Relaxed structures: CuAu(101) on W2C(101) (ζ-Fe2N structure)

The metal film is strained to fit the substrate, and the learned potential PET-MAD placed it. DFT then relaxed the substrate's upper half and the film's two nearest planes, with the rest of the film rigid.

The strained film alone (28 Au and 28 Cu atoms), relaxed in r2SCAN+rVV10:
56
Lattice="-7.0126 6.0644 0 -7.0126 -6.0644 0 0 0 29.2987" pbc="T T F"
Cu -8.9 -4.172 16.937
Au -6.398 -3.75 16.871
Cu -3.89 -3.307 16.94
Au -10.392 -2.013 16.86
Cu -7.892 -1.573 16.941
Au -5.388 -1.152 16.866
Cu -2.892 -0.703 16.944
Au -0.382 -0.283 16.869
Cu -11.901 0.157 16.939
Au -9.394 0.585 16.86
Cu -6.896 1.028 16.939
Au -4.385 1.451 16.866
Au -8.395 3.183 16.864
Cu -5.896 3.619 16.943
Cu -6.786 -5.089 19.169
Au -8.284 -2.92 19.232
Cu -5.779 -2.486 19.163
Au -3.276 -2.05 19.225
Au -12.292 -1.186 19.229
Cu -9.79 -0.753 19.161
Au -7.286 -0.322 19.234
Cu -4.782 0.111 19.161
Au -2.277 0.551 19.231
Au -11.293 1.416 19.228
Cu -8.788 1.844 19.161
Au -6.282 2.277 19.231
Cu -3.779 2.715 19.16
Cu -7.784 4.446 19.16
Cu -8.67 -4.265 21.478
Au -6.166 -3.832 21.478
Au -10.173 -2.1 21.478
Cu -7.669 -1.666 21.478
Au -5.164 -1.233 21.478
Cu -2.66 -0.8 21.478
Cu -11.676 0.066 21.478
Au -9.171 0.499 21.478
Cu -6.667 0.933 21.478
Au -4.162 1.366 21.478
Cu -10.674 2.665 21.478
Au -8.169 3.098 21.478
Cu -5.665 3.532 21.478
Au -7.168 5.697 21.478
Cu -6.24 -5.316 23.694
Au -7.742 -3.151 23.694
Cu -5.238 -2.717 23.694
Au -2.733 -2.284 23.694
Au -11.75 -1.418 23.694
Cu -9.245 -0.985 23.694
Au -6.741 -0.552 23.694
Cu -4.236 -0.118 23.694
Au -1.732 0.315 23.694
Au -10.748 1.181 23.694
Cu -8.243 1.614 23.694
Au -5.739 2.047 23.694
Cu -3.234 2.481 23.694
Cu -7.242 4.213 23.694

The substrate's slab alone (24 C and 48 W atoms), relaxed in r2SCAN+rVV10:
72
Lattice="-7.0126 6.0644 0 -7.0126 -6.0644 0 0 0 29.2987" pbc="T T F"
C -4.879 -2.286 5.5
C -4.879 3.778 5.5
C -8.389 -3.821 5.685
W -6.372 -3.797 5.741
C -8.369 -0.767 5.712
C -1.356 -0.767 5.712
C -8.389 2.243 5.685
W -6.372 2.267 5.741
W -6.339 -0.765 5.764
W -6.339 5.299 5.764
W -10.357 -0.906 6.175
W -3.344 -0.906 6.175
W -10.374 2.391 6.168
W -3.362 2.391 6.168
W -8.213 -2.298 7.194
W -8.21 0.742 7.227
W -1.197 0.743 7.227
W -8.213 3.766 7.194
C -10.305 0.749 7.456
C -3.292 0.749 7.456
W -12.389 0.762 7.699
W -5.376 0.762 7.699
W -5.358 -2.315 7.8
W -5.358 3.75 7.8
W -10.125 -0.756 8.939
W -3.112 -0.756 8.939
W -10.127 2.262 8.934
W -3.115 2.262 8.934
C -8.67 -2.296 9.223
C -12.188 -0.734 9.216
C -5.175 -0.734 9.216
C -8.67 3.768 9.223
W -7.198 -3.777 9.523
W -7.24 -0.745 9.477
W -7.198 2.287 9.523
W -7.24 5.319 9.477
W -5.049 -2.303 10.667
W -12.001 0.723 10.724
W -4.988 0.723 10.724
W -5.049 3.761 10.667
C -7.088 -5.313 10.939
C -7.088 0.751 10.939
C -10.609 2.278 11.041
C -3.597 2.278 11.041
W -9.171 0.751 11.243
W -2.159 0.751 11.243
W -9.182 -2.264 11.262
W -9.182 3.801 11.262
W -7.01 -3.796 12.44
W -7.01 2.268 12.44
W -6.942 -0.696 12.473
W -6.942 5.369 12.473
C -5.54 -2.271 12.693
C -9.016 -0.727 12.739
C -2.004 -0.727 12.739
C -5.54 3.793 12.693
W -11.087 -0.723 12.958
W -4.074 -0.723 12.958
W -11.055 2.35 13.102
W -4.043 2.35 13.102
W -8.781 -2.454 13.936
W -8.781 3.611 13.936
W -8.956 0.863 14.107
W -1.944 0.863 14.107
W -12.971 0.701 14.482
C -10.94 0.706 14.532
W -5.958 0.701 14.482
C -3.927 0.706 14.532
W -6.189 -2.277 14.584
W -6.189 3.788 14.584
C -7.452 -3.9 14.833
C -7.452 2.165 14.833

The strained film alone (28 Au and 28 Cu atoms), relaxed in r2SCAN+rVV10:
56
Lattice="-7.0126 6.0644 0 -7.0126 -6.0644 0 0 0 29.2987" pbc="T T F"
Au -4.897 -3.253 16.847
Au -8.904 -1.52 16.847
Au -3.895 -0.654 16.847
Au -12.911 0.213 16.847
Au -7.902 1.079 16.847
Au -2.893 1.945 16.847
Au -6.901 3.678 16.847
Cu -7.41 -3.678 16.939
Cu -11.417 -1.945 16.939
Cu -6.408 -1.079 16.939
Cu -1.399 -0.213 16.939
Cu -10.415 0.654 16.939
Cu -5.406 1.52 16.939
Cu -9.413 3.253 16.939
Cu -9.168 -2.913 19.146
Cu -4.159 -2.046 19.146
Cu -8.166 -0.314 19.146
Cu -3.157 0.553 19.146
Cu -12.174 1.419 19.146
Cu -7.165 2.285 19.146
Cu -6.163 4.884 19.146
Au -7.668 -5.075 19.22
Au -6.666 -2.476 19.22
Au -10.674 -0.743 19.22
Au -5.664 0.123 19.22
Au -9.672 1.856 19.22
Au -4.663 2.722 19.22
Au -8.67 4.455 19.22
Cu -7.086 -3.807 21.462
Au -4.581 -3.374 21.462
Cu -11.093 -2.074 21.462
Au -8.589 -1.641 21.462
Cu -6.084 -1.208 21.462
Au -3.58 -0.774 21.462
Cu -1.075 -0.341 21.462
Au -12.596 0.092 21.462
Cu -10.091 0.525 21.462
Au -7.587 0.958 21.462
Cu -5.082 1.391 21.462
Au -2.578 1.825 21.462
Cu -9.089 3.124 21.462
Au -6.585 3.557 21.462
Au -7.16 -5.291 23.678
Cu -8.662 -3.125 23.678
Au -6.158 -2.692 23.678
Cu -3.653 -2.259 23.678
Au -10.165 -0.959 23.678
Cu -7.661 -0.526 23.678
Au -5.156 -0.093 23.678
Cu -2.652 0.34 23.678
Cu -11.668 1.207 23.678
Au -9.163 1.64 23.678
Cu -6.659 2.073 23.678
Au -4.154 2.506 23.678
Au -8.162 4.239 23.678
Cu -5.657 4.672 23.678
